Relaxed surfaces of Tl2Be15Ge15P32 (P-4)

Miller indices refer to the conventional cell with roughly a = 10.5 Å, c = 10.5 Å. A slab's termination, or an adsorbate's site, needn't be the most stable one. Unless it was free, the lattice is the bulk crystal's, which may come from another functional.

A (101) slab (30 Be, 30 Ge, 64 P and 4 Tl atoms), relaxed in r2SCAN with the first 62 atoms held:
128
Lattice="10.4745 0 0 0 14.8334 0 0 0 27.5619" pbc="T T F"
Be 10.461 0.039 10.928
P 3.959 13.088 10.903
P 9.18 13.087 10.922
Be 5.27 0.036 11.045
P 4.085 1.899 10.977
P 9.311 1.91 11.021
Be 0 3.738 11.011
Be 5.237 3.739 11.012
Ge 5.275 7.446 11.002
P 3.826 9.304 11.031
P 9.047 9.318 11.008
Ge 5.237 11.15 11.007
Ge 0 11.155 11.012
P 3.963 5.492 11.134
P 9.184 5.481 11.085
Ge 10.458 7.446 11.099
P 1.359 0.033 12.604
P 6.791 7.453 12.727
Ge 2.688 1.931 12.831
Ge 7.801 1.935 12.814
P 1.291 3.816 12.754
P 6.511 3.865 12.765
Be 7.875 5.602 12.824
Be 7.87 9.31 12.838
Ge 2.681 12.96 12.836
Ge 7.794 12.984 12.812
P 6.416 0.042 12.9
Be 2.599 5.556 12.87
P 1.442 7.445 12.904
Be 2.596 9.329 12.869
P 1.295 11.071 12.944
P 6.515 11.051 12.945
P 9.154 9.372 14.638
P 3.829 9.553 14.617
Tl 0 0.04 14.721
Be 5.237 0.041 14.722
Ge 5.2 3.739 14.72
Ge 0.017 3.835 14.719
P 3.683 5.464 14.722
P 9.032 5.641 14.714
Ge 0 7.463 14.726
Tl 5.237 7.457 14.721
Be 0.014 11.081 14.73
Be 5.205 11.198 14.726
P 9.116 12.757 14.719
P 4.058 13.053 14.728
P 3.939 1.775 14.807
P 8.981 2.062 14.817
P 6.535 0.131 16.455
Be 2.685 1.947 16.603
Be 7.79 1.928 16.622
P 1.428 3.75 16.591
P 6.648 3.773 16.578
Be 2.604 5.579 16.578
Be 7.878 5.611 16.598
P 1.32 7.38 16.636
Ge 2.612 9.348 16.553
Ge 7.863 9.295 16.607
P 6.389 11.136 16.589
P 1.164 11.179 16.6
Ge 2.673 12.973 16.621
Ge 7.787 12.989 16.617
P 3.683 2.177 7.04
P 8.91 5.256 7.054
P 8.809 9.568 7.058
P 3.558 12.728 7.083
P 9.095 1.936 7.203
P 3.906 5.623 7.212
P 3.779 9.089 7.227
P 8.995 13.077 7.199
Tl 10.129 7.427 7.44
Tl 4.895 0.003 7.501
Be 10.172 3.703 7.749
Be 4.869 3.817 7.695
Be 4.913 7.39 7.74
Ge 4.811 10.974 7.708
Ge 10.154 11.201 7.726
Ge 10.201 0.056 7.782
P 6.588 7.535 9.026
Ge 2.649 1.978 9.089
Ge 2.721 5.582 9.138
Ge 7.854 5.551 9.112
Be 7.85 9.327 9.141
P 6.654 11.154 9.142
Be 2.65 12.947 9.113
Ge 7.834 1.877 9.193
P 6.405 3.723 9.181
P 1.2 3.782 9.227
Be 2.704 9.305 9.155
P 1.455 11.139 9.183
Be 7.845 13.007 9.187
P 1.438 14.778 9.23
P 1.456 7.55 9.269
P 6.634 14.752 9.356
P 1.473 0.137 16.756
P 6.64 7.364 16.828
P 4.01 5.734 18.304
P 9.261 5.693 18.307
P 3.862 1.896 18.425
P 9.058 1.868 18.422
Ge 0 3.701 18.449
Ge 5.244 3.75 18.446
Be 0.019 7.486 18.4
P 4.084 9.318 18.422
P 9.351 9.347 18.435
Ge 5.31 0.034 18.497
Be 5.287 7.491 18.498
Be 5.281 11.147 18.479
Be 0.036 11.193 18.48
P 3.998 12.908 18.548
P 9.178 12.921 18.531
Ge 0.034 0.024 18.635
Ge 2.311 5.641 19.8
Ge 7.569 5.649 19.828
Ge 2.279 9.448 19.841
Be 2.332 1.858 19.886
Be 7.531 1.866 19.876
Ge 7.548 9.441 19.875
Be 2.328 13.058 19.893
Be 7.521 13.054 19.881
P 6.559 0.057 20.388
P 1.27 3.694 20.416
P 6.498 3.718 20.424
P 1.143 7.502 20.384
P 1.203 11.295 20.396
P 6.432 11.268 20.407
P 1.366 0.053 20.468
P 6.437 7.504 20.494

A (101) slab (30 Be, 30 Ge, 64 P and 4 Tl atoms), relaxed in r2SCAN with the first 63 atoms held:
128
Lattice="10.4745 0 0 0 14.8334 0 0 0 27.5961" pbc="T T F"
P 6.791 0.016 10.889
P 1.291 11.212 10.916
P 6.511 11.261 10.928
Be 2.596 1.892 11.031
Be 7.87 1.873 11
Ge 2.681 5.523 10.998
Ge 7.794 5.547 10.974
Ge 2.688 9.328 10.993
Ge 7.801 9.332 10.976
Be 2.599 12.952 11.032
Be 7.875 12.998 10.986
P 1.442 0.008 11.066
P 1.295 3.634 11.106
P 6.515 3.614 11.107
P 6.416 7.439 11.062
P 9.154 1.935 12.8
P 3.829 2.116 12.779
Ge 0 0.026 12.888
Tl 5.237 0.02 12.883
Be 0.014 3.644 12.892
Be 5.205 3.761 12.888
P 9.116 5.32 12.881
P 4.058 5.616 12.89
Tl 0 7.437 12.883
Be 5.237 7.438 12.884
Ge 5.2 11.135 12.882
Ge 0.017 11.232 12.881
P 3.683 12.86 12.884
P 9.032 13.037 12.876
P 3.939 9.171 12.969
P 8.981 9.458 12.979
P 6.535 7.528 14.617
Ge 2.612 1.911 14.715
P 6.648 11.169 14.74
Be 2.604 12.976 14.74
Ge 7.863 1.858 14.769
P 1.164 3.742 14.762
P 6.389 3.699 14.751
Ge 2.673 5.536 14.783
Ge 7.787 5.552 14.779
Be 2.685 9.344 14.765
Be 7.79 9.324 14.784
P 1.428 11.146 14.753
Be 7.878 13.007 14.76
P 1.32 14.776 14.798
P 1.494 7.539 14.904
P 6.646 14.755 14.979
Be 10.461 0.039 16.506
P 3.959 13.088 16.482
P 9.18 13.087 16.501
Be 5.27 0.036 16.624
P 4.085 1.899 16.556
P 9.311 1.91 16.6
Be 0 3.738 16.59
Be 5.237 3.739 16.591
Ge 5.275 7.446 16.581
P 3.826 9.304 16.61
P 9.047 9.318 16.587
Ge 5.237 11.15 16.585
Ge 0 11.155 16.591
P 3.963 5.492 16.712
P 9.184 5.481 16.663
Ge 10.458 7.446 16.677
P 6.509 0.064 7.111
P 1.229 7.333 7.148
P 1.237 0.085 7.207
P 1.365 3.736 7.22
P 6.593 3.694 7.208
P 6.403 7.308 7.211
P 1.171 11.118 7.202
P 6.398 11.118 7.187
Be 2.317 1.913 7.746
Be 7.574 1.886 7.714
Be 7.529 5.535 7.726
Be 2.335 5.561 7.722
Ge 2.305 9.177 7.722
Ge 7.492 9.154 7.73
Ge 2.316 12.998 7.804
Ge 7.573 12.984 7.76
Be 0.016 7.428 9.029
Ge 5.292 0.06 9.139
Ge 5.305 3.703 9.076
Ge 0.068 3.75 9.08
P 4.003 5.655 9.072
P 9.187 5.675 9.073
P 4.128 9.301 9.143
Be 0.006 11.104 9.149
Be 5.247 11.156 9.149
Ge 0.011 0.057 9.207
P 3.839 1.877 9.199
P 9.089 1.912 9.19
Be 5.291 7.429 9.164
P 9.307 9.274 9.157
P 4.01 12.918 9.3
P 9.263 12.878 9.275
P 1.349 7.431 10.757
P 1.329 0.013 18.21
P 1.366 3.838 18.285
P 6.564 3.856 18.327
Ge 2.67 1.875 18.405
Ge 7.827 1.894 18.427
Be 7.855 5.612 18.396
P 6.747 7.44 18.379
Be 7.868 9.283 18.44
P 6.473 0.006 18.484
Be 2.647 5.576 18.493
P 1.506 7.47 18.5
Be 2.667 9.383 18.539
P 6.513 11.028 18.541
P 1.314 11.079 18.508
Ge 7.861 12.934 18.482
Ge 2.722 12.978 18.475
Ge 10.19 3.886 19.844
Be 4.912 0.004 19.871
Ge 4.865 3.74 19.876
Ge 10.158 7.584 19.877
Be 10.151 11.074 19.875
Be 4.833 11.246 19.915
Tl 4.855 7.65 20.118
Tl 10.185 14.75 20.179
P 3.842 1.77 20.411
P 8.991 5.689 20.41
P 9.007 9.373 20.389
P 3.899 13.091 20.398
P 8.894 2.148 20.544
P 3.596 5.417 20.531
P 3.563 9.701 20.506
P 8.89 12.646 20.565

A (110) slab (30 Be, 30 Ge, 64 P and 4 Tl atoms), relaxed in r2SCAN with the first 63 atoms held:
128
Lattice="10.5031 0 0 0 14.8131 0 0 0 27.6002" pbc="T T F"
P 1.5 0.095 10.874
P 1.289 3.608 10.928
P 1.284 11.031 10.934
Be 2.679 1.908 11.002
Ge 7.817 1.884 10.983
Be 7.904 5.564 11.003
Ge 7.885 9.236 11.008
Be 2.599 9.295 11.048
Ge 2.686 12.906 11.007
Be 7.824 12.924 10.983
P 6.556 14.719 10.966
P 6.543 3.819 11.111
Ge 2.618 5.524 11.061
P 6.549 11.174 11.119
P 1.327 7.493 11.175
P 3.948 1.925 12.797
P 9.176 5.691 12.805
P 3.841 9.501 12.788
P 9.004 12.796 12.795
Tl 0 0 12.891
Ge 5.252 0 12.891
Be 5.234 3.677 12.885
Ge 0.005 3.791 12.881
Be 0 7.407 12.891
Tl 5.252 7.407 12.891
Ge 0.005 11.022 12.901
Be 5.234 11.136 12.897
P 9.004 2.017 12.986
P 3.841 5.312 12.994
P 9.176 9.122 12.977
P 3.948 12.888 12.985
P 1.327 7.32 14.607
P 6.549 3.639 14.663
Be 2.599 5.518 14.733
Ge 2.618 9.29 14.721
P 6.543 10.994 14.671
P 6.556 0.094 14.816
Ge 2.686 1.908 14.774
Be 7.824 1.889 14.799
P 1.284 3.782 14.848
Ge 7.885 5.577 14.774
Be 7.904 9.249 14.779
Be 2.679 12.905 14.78
Ge 7.817 12.93 14.798
P 1.289 11.205 14.854
P 1.5 14.718 14.908
P 6.662 7.509 14.985
P 9.214 1.963 16.499
P 3.96 5.627 16.478
Ge 10.499 7.396 16.506
P 9.219 9.364 16.515
P 3.954 13.041 16.53
Be 5.269 0.006 16.568
Ge 5.259 3.703 16.594
Be 10.502 3.703 16.594
Be 5.269 7.401 16.62
Be 0.001 11.11 16.594
Ge 5.244 11.11 16.594
Ge 10.499 0.01 16.682
P 3.96 1.78 16.71
P 9.214 5.444 16.689
P 3.954 9.178 16.658
P 9.219 12.856 16.673
P 6.503 7.501 7.132
P 1.299 14.755 7.148
P 6.447 0.094 7.217
P 6.525 3.657 7.22
P 1.22 3.803 7.217
P 6.529 11.026 7.222
P 1.231 11.215 7.221
P 1.251 7.351 7.251
Ge 2.306 1.947 7.743
Ge 7.568 5.654 7.742
Be 7.559 1.824 7.767
Be 2.32 5.54 7.794
Be 7.611 9.211 7.76
Ge 2.289 9.342 7.78
Be 2.348 12.936 7.758
Ge 7.518 13.04 7.759
P 9.211 1.944 9.093
Be 0.046 3.667 9.122
P 3.957 5.674 9.123
Be 5.342 7.388 9.075
P 9.243 9.367 9.109
Be 0.049 11.096 9.114
P 4.001 13.034 9.092
Be 5.309 14.789 9.146
Ge 10.502 14.803 9.071
Ge 5.253 3.741 9.159
Ge 0.019 7.409 9.223
Ge 5.261 11.074 9.168
P 4.028 1.765 9.255
P 9.277 5.431 9.26
P 3.998 9.128 9.284
P 9.245 12.847 9.261
P 6.658 7.306 10.79
P 1.347 3.604 18.307
P 1.465 7.512 18.327
P 1.337 11.002 18.314
P 6.618 14.681 18.289
Ge 7.851 1.794 18.406
Ge 2.673 5.526 18.416
P 6.65 7.288 18.409
Ge 7.842 9.301 18.423
Be 7.914 12.968 18.442
P 6.569 3.767 18.525
Be 7.905 5.473 18.483
Be 2.706 9.284 18.456
P 6.551 11.232 18.515
Ge 2.648 12.927 18.509
P 1.375 0.1 18.576
Be 2.682 1.897 18.551
Ge 4.894 7.495 19.84
Ge 10.194 3.615 19.877
Be 4.899 3.718 19.872
Be 4.894 11.038 19.86
Ge 10.176 11.324 19.858
Be 10.22 14.773 19.852
Tl 10.172 7.349 20.121
Tl 4.846 0.121 20.174
P 9.108 1.696 20.383
P 3.867 5.529 20.394
P 3.8 9.327 20.387
P 9.051 13.125 20.402
P 3.604 2.236 20.494
P 8.894 9.527 20.533
P 3.706 12.661 20.522
P 8.86 5.265 20.576

A (111) slab (30 Be, 30 Ge, 64 P and 4 Tl atoms), relaxed in r2SCAN with the first 64 atoms held:
128
Lattice="14.8131 0 0 7.4066 12.8519 0 0 0 24.4906" pbc="T T F"
P 5.444 1.182 10.348
P 14.899 4.411 10.309
P 12.718 7.513 10.271
P 5.482 7.595 10.34
P 7.5 10.782 10.347
P 14.916 10.967 10.27
P 12.856 1.177 10.364
P 16.908 7.395 10.44
P 1.963 1.073 10.503
P 9.364 1.086 10.493
P 3.624 4.237 10.482
P 11.015 4.237 10.489
P 9.332 7.487 10.494
P 11.046 10.688 10.468
P 18.4 10.688 10.458
P 7.502 4.378 10.655
Ge 14.823 2.228 11.094
Ge 12.93 5.4 11.146
Be 16.701 5.377 11.146
Be 9.295 11.809 11.092
Ge 12.983 11.844 11.147
Ge 20.336 11.803 11.088
Ge 7.396 2.127 11.238
Be 3.703 2.18 11.168
Be 11.11 2.182 11.169
Ge 5.499 5.425 11.229
Be 9.315 5.416 11.23
Ge 7.407 8.607 11.169
Be 11.084 8.589 11.163
Tl 14.813 8.607 11.169
Be 18.542 8.596 11.153
Be 16.656 11.863 11.154
P 3.782 2.224 13.336
P 11.205 2.231 13.334
P 9.424 11.728 13.253
P 14.718 2.435 13.411
P 9.178 5.449 13.395
P 16.593 5.484 13.356
P 11.226 8.636 13.367
P 18.58 8.646 13.364
P 20.203 11.618 13.409
P 16.529 11.864 13.36
P 5.627 5.35 13.546
P 13.041 5.375 13.5
P 7.313 8.563 13.493
P 13.097 11.764 13.501
P 7.32 2.12 13.558
P 14.71 8.553 13.693
Ge 3.791 0.045 14.206
Be 7.407 0.047 14.195
Tl 14.813 0.047 14.195
Ge 11.022 0.056 14.189
Be 5.518 3.232 14.187
Ge 9.29 3.241 14.209
Be 12.905 3.325 14.195
Ge 16.721 3.327 14.204
Be 7.401 6.502 14.184
Ge 11.11 6.466 14.191
Be 14.819 6.472 14.227
Ge 18.516 6.479 14.2
Ge 9.29 9.604 14.206
Be 20.331 9.609 14.21
Be 12.971 9.687 14.241
Ge 16.643 9.674 14.225
P 7.424 6.058 6.945
P 1.933 2.459 7.041
P 9.513 2.458 7.016
P 3.69 5.651 7.035
P 11.138 12.126 7.109
P 11.094 5.798 7.162
P 16.693 8.922 7.151
P 9.288 9.072 7.164
P 13.07 2.475 7.276
P 18.695 12.259 7.268
Be 14.896 3.394 7.466
Be 5.5 6.665 7.456
Be 5.504 0.055 7.833
Be 12.89 6.509 7.931
Tl 7.615 3.804 8.041
Be 14.935 9.723 7.963
Be 7.483 9.817 7.958
Ge 11.264 3.685 8.096
Ge 9.254 6.978 8.085
Ge 1.94 0.427 8.197
Ge 9.432 0.463 8.213
Ge 3.611 3.614 8.187
P 14.814 5.375 8.231
Ge 16.815 6.822 8.195
P 13.041 8.597 8.19
Ge 11.094 10.082 8.193
Ge 18.464 10.116 8.204
P 14.814 11.849 8.201
Be 12.932 0.555 8.274
P 5.518 2.092 8.287
P 5.58 8.618 8.259
P 7.318 11.911 8.252
P 7.361 0.18 16.44
P 5.268 3.161 16.367
P 12.994 3.297 16.356
P 14.794 6.455 16.4
P 7.376 6.853 16.36
P 20.319 9.74 16.377
P 3.606 0.024 16.521
P 11.095 0.021 16.524
P 16.617 3.244 16.534
P 11.078 6.46 16.531
P 18.455 6.475 16.533
P 9.278 9.714 16.537
P 12.843 9.658 16.499
P 9.484 3.125 16.557
P 16.75 9.638 16.616
Be 9.282 1.033 16.708
Be 11.227 4.334 16.681
Be 3.59 4.35 16.715
Be 16.58 7.468 16.725
Be 9.288 7.605 16.71
Be 11.075 10.792 16.726
Be 18.565 10.79 16.719
P 14.787 0.089 16.777
Be 1.782 1.127 16.769
Ge 14.756 10.808 16.755
Tl 7.336 4.441 16.867
Ge 5.425 1.141 17.63
Ge 12.867 1.269 17.647
Ge 14.758 4.355 17.59
Ge 13.004 7.475 17.618
Ge 5.486 7.691 17.616
Ge 7.324 10.697 17.662

A (211) slab (45 Be, 45 Ge, 96 P and 6 Tl atoms), relaxed in r2SCAN with the first 64 atoms held:
192
Lattice="14.8334 0 0 -0.0404 18.1588 0 0 0 26.4042" pbc="T T F"
P 11.131 2.19 11.481
P 3.738 11.254 11.478
Be 11.23 -0.001 11.621
P 0.098 2.31 11.589
Be 3.675 9.049 11.585
Ge 11.135 9.041 11.584
Be -0.001 9.064 11.614
Tl 7.417 9.063 11.615
P 7.515 11.588 11.556
Ge -0.026 18.147 11.612
Tl 7.396 18.142 11.615
Ge 3.602 18.151 11.63
P 3.727 2.335 11.702
P 7.335 2.496 11.669
P 14.742 11.228 11.675
P 11.101 11.394 11.696
P 5.57 5.235 12.59
P 9.382 5.398 12.643
Ge 1.885 12.082 12.604
Be 12.946 12.088 12.603
P 12.953 14.286 12.59
Be 1.898 3.003 12.671
Ge 12.963 2.987 12.691
Be 5.53 3.07 12.722
Ge 9.338 3.078 12.703
Ge 5.579 12.118 12.671
Be 9.263 12.12 12.69
P 9.184 14.293 12.748
P 1.956 14.428 12.658
P 1.786 5.207 12.773
P 12.975 5.34 12.833
P 5.527 14.449 12.798
P -0.002 8.256 13.628
P 3.822 8.35 13.683
Ge -0.009 15.174 13.69
P 11.2 17.438 13.697
Ge 3.724 6.029 13.757
Ge 7.427 6.047 13.79
Be 11.135 6.034 13.754
Be 0.005 6.079 13.761
P 11.009 8.201 13.784
Be 7.398 15.036 13.792
Be 3.699 15.112 13.754
Ge 11.115 15.113 13.754
P 3.621 17.28 13.804
P -0.008 17.49 13.841
P 7.403 17.197 13.946
P 7.421 8.331 14.034
P 2.014 2.109 14.623
P 12.812 11.301 14.617
P 9.233 11.246 14.719
P 12.757 2.107 14.802
P 5.703 2.326 14.783
Ge 1.89 8.978 14.804
Ge 12.939 8.985 14.809
P 2.116 11.299 14.784
Be 1.881 18.13 14.805
Be 12.941 18.127 14.804
P 9.258 2.33 14.926
Be 5.564 9.044 14.852
Be 9.272 9.036 14.864
P 5.502 11.255 14.862
Ge 5.505 18.149 14.901
Ge 9.31 18.149 14.892
Tl 13.856 6.362 6.664
P 7.665 17.499 6.972
P 3.354 8.378 7.108
P 7.199 8.422 7.08
P 11.5 17.5 7.109
P 0.694 0.385 7.393
Ge 10.701 6.218 7.415
P 14.155 9.404 7.362
Tl 1.349 15.107 7.434
Ge 4.181 15.135 7.397
Be 6.05 0.398 7.774
Ge 8.183 6.51 7.777
Be 8.858 9.581 7.786
Be 3.473 6.583 8.042
P 13.225 11.357 8.028
Be 7.383 15.807 7.974
P 1.54 2.329 8.103
P 5.656 2.439 8.096
P 9.11 11.607 8.11
Be 11.401 15.715 8.072
Ge 9.525 0.091 8.198
P 9.434 2.416 8.227
P 4.256 17.439 8.246
P 10.551 8.433 8.344
P 1.965 11.559 8.332
Ge 5.317 9.081 8.376
Ge 1.575 9.286 8.435
Ge 13.304 0.229 8.48
P 5.532 11.362 8.58
Be 12.61 8.979 8.73
Be 2.228 18.131 8.709
P 12.97 2.455 8.782
Ge 3.657 2.738 9.34
Ge 11.047 11.805 9.327
Ge 7.503 3.047 9.355
P 14.801 5.275 9.37
Be 7.426 12.024 9.394
P 7.364 14.294 9.373
Be 11.074 3.042 9.465
Be 0.004 3.1 9.488
P 3.681 5.159 9.493
Be 3.717 12.047 9.454
Ge 0.083 12.126 9.497
P 3.596 14.2 9.535
P 11.267 14.242 9.492
P 10.993 5.178 9.559
P 7.404 5.381 9.616
P -0.031 14.44 9.634
P 5.251 17.309 10.238
P 9.52 8.099 10.311
P 9.532 17.37 10.431
Be 5.498 5.981 10.516
P 5.295 8.123 10.505
Ge 9.307 15.044 10.531
Be 9.313 5.967 10.591
Ge 12.942 5.98 10.584
Ge 1.769 6.066 10.592
P 13.099 8.329 10.64
P 1.794 8.419 10.647
Be 1.823 15.04 10.599
Ge 5.464 15.003 10.572
Be 12.988 15.139 10.572
P 1.802 17.242 10.555
P 12.923 17.324 10.591
P 11.154 5.212 15.689
P 3.724 14.299 15.691
Ge 3.733 3.016 15.809
Be 11.107 3.02 15.811
Be 7.443 3.016 15.908
P 3.728 5.369 15.949
P 0.141 5.521 15.92
Be 3.795 12.119 15.85
Ge 7.417 12.068 15.912
Ge 11.026 12.108 15.86
P 7.533 14.401 15.918
P 11.126 14.458 15.948
Tl 0.026 2.964 15.984
P 7.376 5.18 16.018
Tl 0.011 12.062 15.972
P 14.772 14.588 16.041
P 9.29 8.343 16.947
P 13.081 17.349 16.94
P 1.876 17.493 16.915
Be 1.957 6 17.048
Be 5.541 5.997 16.951
Ge 9.406 5.993 16.991
Ge 12.958 5.97 16.969
P 5.697 8.207 16.955
Ge 5.519 15.027 16.979
Be 9.357 15.042 17.036
Ge 2.028 15.173 17.017
Be 12.88 15.181 17.008
P 1.793 8.233 17.057
P 13.002 8.363 17.07
P 9.198 17.288 17.095
P 5.591 17.409 17.132
Be 3.741 0.055 17.57
Ge 11.237 0.167 17.615
Be 11.108 9.109 17.557
Ge 3.81 9.194 17.607
Be 7.469 0.25 17.66
Be 0.008 9.285 17.704
P 3.625 2.086 18.01
P 7.543 2.336 18.034
P 11.166 2.358 17.981
P 10.989 11.144 18.044
P 3.742 11.403 17.972
P 7.448 11.451 18.153
P 0.06 2.327 18.509
Ge 7.485 8.981 18.477
P 0.067 11.276 18.489
Ge 0.057 18.028 18.505
Ge 5.51 3.262 18.557
Be 5.527 12.327 18.564
Ge 12.855 12.338 18.648
Be 9.353 12.369 18.597
Be 1.971 3.249 18.69
Be 12.979 3.229 18.655
P 2.599 5.221 19.015
P 4.807 5.328 19.009
P 9.959 14.308 19.017
P 12.169 14.425 19.05
P 12.363 5.247 19.108
P 4.958 14.311 19.12
P 10.095 5.364 19.165
P 2.686 14.469 19.19
Ge 9.437 3.008 19.523
Ge 2.148 12.104 19.646

A (112) slab (45 Be, 45 Ge, 96 P and 6 Tl atoms), relaxed in r2SCAN with the first 64 atoms held:
192
Lattice="14.8131 0 0 0 18.1588 0 0 0 26.3327" pbc="T T F"
P 3.782 8.414 11.484
P 11.205 8.422 11.484
P 7.5 17.479 11.519
P 0.103 17.679 11.508
Tl 0 6.075 11.568
Ge 3.791 6.069 11.578
Be 7.407 6.075 11.568
Ge 11.022 6.086 11.566
P 14.718 8.588 11.625
Be 3.729 15.149 11.55
Be 11.084 15.139 11.557
Tl 0 15.154 11.568
Ge 7.407 15.154 11.568
P 3.587 17.353 11.592
P 11.046 17.35 11.602
P 7.32 8.242 11.659
Ge 5.523 0.036 12.558
Be 9.295 0.04 12.563
Be 1.842 0.07 12.64
Ge 12.983 0.055 12.627
P 5.449 2.376 12.617
P 12.85 2.386 12.604
Be 5.518 9.081 12.622
Ge 9.29 9.082 12.646
P 9.178 11.435 12.615
P 1.78 11.481 12.59
P 1.957 2.247 12.708
P 9.369 2.231 12.714
Ge 1.908 9.165 12.67
Be 12.905 9.166 12.661
P 5.627 11.292 12.724
P 13.041 11.331 12.689
P 7.493 5.443 13.643
Be 3.703 3.055 13.711
Ge 7.417 3.123 13.656
Be 11.11 3.053 13.709
P 11.031 5.221 13.748
Be 0.006 12.123 13.74
Ge 3.703 12.138 13.717
Ge 11.11 12.129 13.704
Be 7.401 12.165 13.71
P 7.313 14.338 13.745
P 11.226 14.449 13.651
P 3.767 14.46 13.652
Ge 14.803 2.98 13.757
P 3.608 5.219 13.755
P 14.71 14.262 13.931
P 0.095 5.297 13.958
P 5.312 8.38 14.642
P 9.424 17.402 14.574
P 12.888 8.435 14.734
P 5.39 17.247 14.684
P 1.716 17.495 14.719
Be 1.908 6.084 14.846
Ge 5.524 6.097 14.762
Be 9.295 6.075 14.754
Ge 12.906 6.092 14.849
P 9.501 8.213 14.761
P 1.925 8.282 14.843
Ge 1.83 15.141 14.805
Be 5.518 15.086 14.77
Ge 9.29 15.082 14.764
Be 12.971 15.148 14.824
P 13.097 17.354 14.819
P 14.426 14.56 6.902
P 10.973 5.42 7.028
P 7.469 5.919 6.977
P 10.777 14.596 7.043
P 3.716 5.374 7.081
P 0.026 5.547 7.081
Tl 5.971 12.172 7.19
P 6.734 15.489 7.314
Ge 3.063 12.132 7.385
Tl 7.404 3.557 7.591
Ge 0.858 3.571 7.67
Ge 11.768 12.708 7.738
Be 3.203 3.52 7.793
Be 14.101 12.729 7.776
Ge 1.332 15.539 7.923
Be 11.143 3.7 8.001
P 5.877 17.462 8.025
Be 12.734 15.221 8.15
P 1.719 17.739 8.14
Be 1.943 6.086 8.156
Ge 12.853 6.142 8.193
P 5.488 8.498 8.237
P 12.872 8.476 8.181
P 9.184 17.631 8.234
Be 9.278 6.105 8.281
Ge 5.505 6.172 8.289
P 3.224 14.346 8.338
Ge 8.965 15.336 8.38
P 1.964 8.179 8.627
P 13.059 17.302 8.56
Be 5.211 15.16 8.682
P 9.375 8.177 8.767
Ge 14.78 9.128 9.3
Be 11.169 9.167 9.328
Ge 3.764 17.941 9.284
Be 0.002 0.148 9.383
P 3.86 2.216 9.371
P 14.712 2.35 9.441
Be 3.745 9.077 9.377
P 0.052 11.504 9.365
Be 7.457 18.117 9.414
Ge 11.094 18.098 9.37
P 11.184 2.297 9.499
Ge 7.358 9.068 9.46
P 3.614 11.21 9.491
P 10.947 11.342 9.467
P 7.472 11.426 9.452
P 7.3 2.104 9.631
P 2.033 5.287 10.271
P 2.243 14.195 10.349
P 12.721 14.438 10.305
P 12.79 5.189 10.371
P 9.106 5.408 10.428
Ge 1.909 2.93 10.511
Be 5.55 3.059 10.527
Be 12.959 3.053 10.527
P 5.695 5.262 10.515
Be 1.884 12.079 10.494
Ge 12.882 12.123 10.525
Be 9.25 12.186 10.527
P 9.295 14.37 10.529
Ge 9.23 3.056 10.557
Ge 5.524 12.081 10.568
P 5.471 14.422 10.61
P 3.803 2.403 15.719
P 11.223 2.407 15.713
P 0.109 11.453 15.724
P 7.525 11.642 15.72
Ge 3.613 0.077 15.776
Ge 11.198 0.072 15.777
Ge -0.001 9.135 15.78
Be 3.668 9.146 15.833
Tl 7.401 9.123 15.849
Be 11.139 9.147 15.827
Be 0.003 0.043 15.863
Tl 7.412 0.023 15.906
P 14.742 2.216 15.996
P 7.33 2.565 15.987
P 3.639 11.339 15.956
P 11.027 11.34 15.955
Ge 1.94 3.081 16.941
Be 12.9 3.095 16.9
Be 5.433 3.18 16.93
P 1.928 5.417 16.932
P 9.339 5.48 16.877
Ge 13.045 12.137 16.927
Be 1.796 12.168 16.891
Ge 5.657 12.177 16.93
Be 9.195 12.221 16.908
P 5.588 14.516 16.901
P 13.017 14.48 16.921
Ge 9.406 3.164 16.963
P 12.946 5.29 17.038
P 5.554 5.351 16.988
P 1.88 14.367 17.022
P 9.292 14.411 16.998
Be 0.036 6.114 17.483
Be 3.736 15.214 17.513
Be 11.166 15.224 17.491
Be 7.453 6.127 17.555
P 14.736 8.18 17.976
P 3.816 8.501 17.965
P 11.202 8.499 17.955
P 3.617 17.287 17.984
P 11.04 17.297 17.975
P 0.106 17.542 17.991
Ge 3.743 6.071 18.438
Ge 11.101 6.078 18.444
P 7.315 8.036 18.401
Ge 0.021 15.074 18.444
P 7.497 17.494 18.448
Ge 12.919 0.373 18.534
Ge 1.793 9.432 18.52
Be 13.071 9.384 18.534
Ge 7.413 14.955 18.458
Be 1.958 0.32 18.553
Be 9.403 0.338 18.637
Ge 5.451 0.381 18.626
Be 5.701 9.367 18.615
Ge 9.145 9.377 18.561
P 12.218 2.447 19.021
P 4.752 2.473 19.044
P 1.077 11.496 19.003
P 8.499 11.491 18.964
P 2.527 2.283 19.087
P 9.984 2.315 19.103
P 13.658 11.337 19.071
P 6.272 11.356 19.059
